Relaxed structures from a DFT study of CH3I adsorbed on Ni(111)

They can include metastable forms and reference structures, such as a clean host or a free molecule. Learned potentials proposed many of the starting structures, and made any amorphous part.

A slab (CH3INi64, net moment 39.3 μB), relaxed in rev-vdW-DF2 with the first 32 atoms held:
69
Lattice="9.8909 0 0 -4.9455 8.5658 0 0 0 22.5" pbc="T T F"
Ni 0 0 6
Ni 2.473 0 6
Ni 4.946 0 6
Ni 7.418 0 6
Ni -1.236 2.141 6
Ni 1.236 2.141 6
Ni 3.709 2.141 6
Ni 6.182 2.141 6
Ni -2.473 4.283 6
Ni 0 4.283 6
Ni 2.473 4.283 6
Ni 4.946 4.283 6
Ni -3.709 6.424 6
Ni -1.236 6.424 6
Ni 1.236 6.424 6
Ni 3.709 6.424 6
Ni 0 1.428 8.019
Ni 2.473 1.428 8.019
Ni 4.946 1.428 8.019
Ni 7.418 1.428 8.019
Ni -1.236 3.569 8.019
Ni 1.236 3.569 8.019
Ni 3.709 3.569 8.019
Ni 6.182 3.569 8.019
Ni -2.473 5.71 8.019
Ni 0 5.71 8.019
Ni 2.473 5.71 8.019
Ni 4.946 5.71 8.019
Ni -3.709 7.852 8.019
Ni -1.236 7.852 8.019
Ni 1.236 7.852 8.019
Ni 3.709 7.852 8.019
Ni 1.24 0.711 10.03
Ni 3.714 0.709 10.029
Ni 6.189 0.714 10.029
Ni 8.659 0.711 10.03
Ni 0.004 2.852 10.03
Ni 2.478 2.853 10.032
Ni 4.952 2.852 10.026
Ni -1.239 4.989 10.036
Ni 1.24 4.995 10.029
Ni 3.713 4.996 10.026
Ni 6.186 4.994 10.041
Ni -2.476 7.131 10.036
Ni 0.003 7.135 10.025
Ni 2.481 7.137 10.028
Ni 7.422 2.867 10.051
Ni 4.962 7.128 10.052
Ni 0 0.009 12.028
Ni 2.481 0.012 12.021
Ni 4.952 -0.001 12.028
Ni -1.223 2.129 12.029
Ni 1.243 2.139 12.033
Ni 3.711 2.134 12.031
Ni 6.179 2.123 12.024
Ni 0.021 4.275 12.021
Ni 2.473 4.279 12.03
Ni 4.916 4.261 12.015
Ni -1.201 6.438 11.999
Ni 1.243 6.423 12.027
Ni 3.694 6.424 12.024
Ni 2.476 8.563 12.03
Ni -2.451 4.261 12.093
Ni -3.714 6.442 12.093
I 6.565 5.22 14.32
H -0.737 5.825 14.934
H -1.766 7.311 15.126
C -1.649 6.25 15.363
H -1.773 6.025 16.426

A slab (CH3INi64, net moment 39.3 μB), relaxed in rev-vdW-DF2 with the first 32 atoms held:
69
Lattice="9.8909 0 0 -4.9455 8.5658 0 0 0 22.5" pbc="T T F"
Ni 0 0 6
Ni 2.473 0 6
Ni 4.946 0 6
Ni 7.418 0 6
Ni -1.236 2.141 6
Ni 1.236 2.141 6
Ni 3.709 2.141 6
Ni 6.182 2.141 6
Ni -2.473 4.283 6
Ni 0 4.283 6
Ni 2.473 4.283 6
Ni 4.946 4.283 6
Ni -3.709 6.424 6
Ni -1.236 6.424 6
Ni 1.236 6.424 6
Ni 3.709 6.424 6
Ni 0 1.428 8.019
Ni 2.473 1.428 8.019
Ni 4.946 1.428 8.019
Ni 7.418 1.428 8.019
Ni -1.236 3.569 8.019
Ni 1.236 3.569 8.019
Ni 3.709 3.569 8.019
Ni 6.182 3.569 8.019
Ni -2.473 5.71 8.019
Ni 0 5.71 8.019
Ni 2.473 5.71 8.019
Ni 4.946 5.71 8.019
Ni -3.709 7.852 8.019
Ni -1.236 7.852 8.019
Ni 1.236 7.852 8.019
Ni 3.709 7.852 8.019
Ni 1.243 0.719 10.039
Ni 3.712 0.718 10.038
Ni 6.185 0.714 10.032
Ni 8.66 0.714 10.032
Ni 2.477 2.849 10.037
Ni 7.423 2.854 10.03
Ni -1.233 4.992 10.028
Ni 1.238 4.995 10.024
Ni 3.716 4.995 10.024
Ni 6.186 4.992 10.028
Ni -2.469 7.137 10.024
Ni 0.002 7.138 10.029
Ni 2.477 7.137 10.032
Ni 4.953 7.138 10.03
Ni 0.017 2.846 10.053
Ni 4.936 2.846 10.053
Ni 6.199 2.141 12.03
Ni 8.646 2.142 12.03
Ni -2.47 4.285 12.031
Ni -0.008 4.299 12.023
Ni 2.476 4.315 11.998
Ni 4.96 4.297 12.024
Ni -3.705 6.421 12.029
Ni -1.233 6.421 12.028
Ni 1.24 6.427 12.028
Ni 3.716 6.427 12.029
Ni -2.467 8.528 12.016
Ni 0.018 8.553 12.024
Ni 2.478 8.563 12.033
Ni 4.937 8.555 12.023
Ni 3.74 2.15 12.093
Ni 1.214 2.153 12.091
I 2.481 1.847 14.309
H 1.668 4.369 14.968
H 3.477 4.258 15.121
C 2.514 3.806 15.374
H 2.409 3.572 16.438

A slab (CH3INi64, net moment 39.3 μB), relaxed in rev-vdW-DF2 with the first 32 atoms held:
69
Lattice="9.8909 0 0 -4.9455 8.5658 0 0 0 22.5" pbc="T T F"
Ni 0 0 6
Ni 2.473 0 6
Ni 4.946 0 6
Ni 7.418 0 6
Ni -1.236 2.141 6
Ni 1.236 2.141 6
Ni 3.709 2.141 6
Ni 6.182 2.141 6
Ni -2.473 4.283 6
Ni 0 4.283 6
Ni 2.473 4.283 6
Ni 4.946 4.283 6
Ni -3.709 6.424 6
Ni -1.236 6.424 6
Ni 1.236 6.424 6
Ni 3.709 6.424 6
Ni 0 1.428 8.019
Ni 2.473 1.428 8.019
Ni 4.946 1.428 8.019
Ni 7.418 1.428 8.019
Ni -1.236 3.569 8.019
Ni 1.236 3.569 8.019
Ni 3.709 3.569 8.019
Ni 6.182 3.569 8.019
Ni -2.473 5.71 8.019
Ni 0 5.71 8.019
Ni 2.473 5.71 8.019
Ni 4.946 5.71 8.019
Ni -3.709 7.852 8.019
Ni -1.236 7.852 8.019
Ni 1.236 7.852 8.019
Ni 3.709 7.852 8.019
Ni 1.246 0.706 10.039
Ni 6.185 0.712 10.028
Ni 8.66 0.711 10.024
Ni 0.005 2.849 10.029
Ni 2.479 2.85 10.032
Ni 4.951 2.852 10.03
Ni 7.421 2.853 10.028
Ni -1.231 4.992 10.024
Ni 1.243 4.993 10.032
Ni 3.717 4.994 10.032
Ni -2.471 7.137 10.037
Ni 0.007 7.136 10.024
Ni 2.481 7.137 10.029
Ni 4.957 7.133 10.038
Ni 3.702 0.702 10.053
Ni 6.189 5.009 10.053
Ni 9.865 0.015 12.015
Ni -1.232 2.139 12.028
Ni 3.723 2.147 12.031
Ni 6.189 2.137 12.031
Ni 1.24 2.154 12.023
Ni -2.457 4.261 12.024
Ni 0.01 4.276 12.028
Ni 2.479 4.279 12.033
Ni 4.947 4.268 12.03
Ni -1.2 6.404 11.998
Ni 1.247 6.419 12.029
Ni 3.7 6.415 12.023
Ni 0.027 8.563 12.024
Ni 2.477 8.564 12.029
Ni 2.501 0.012 12.091
Ni 6.185 6.394 12.09
I -3.318 7.627 14.316
H -1.565 5.641 14.977
H -0.728 7.251 15.101
C -1.609 6.661 15.371
H -1.851 6.704 16.437
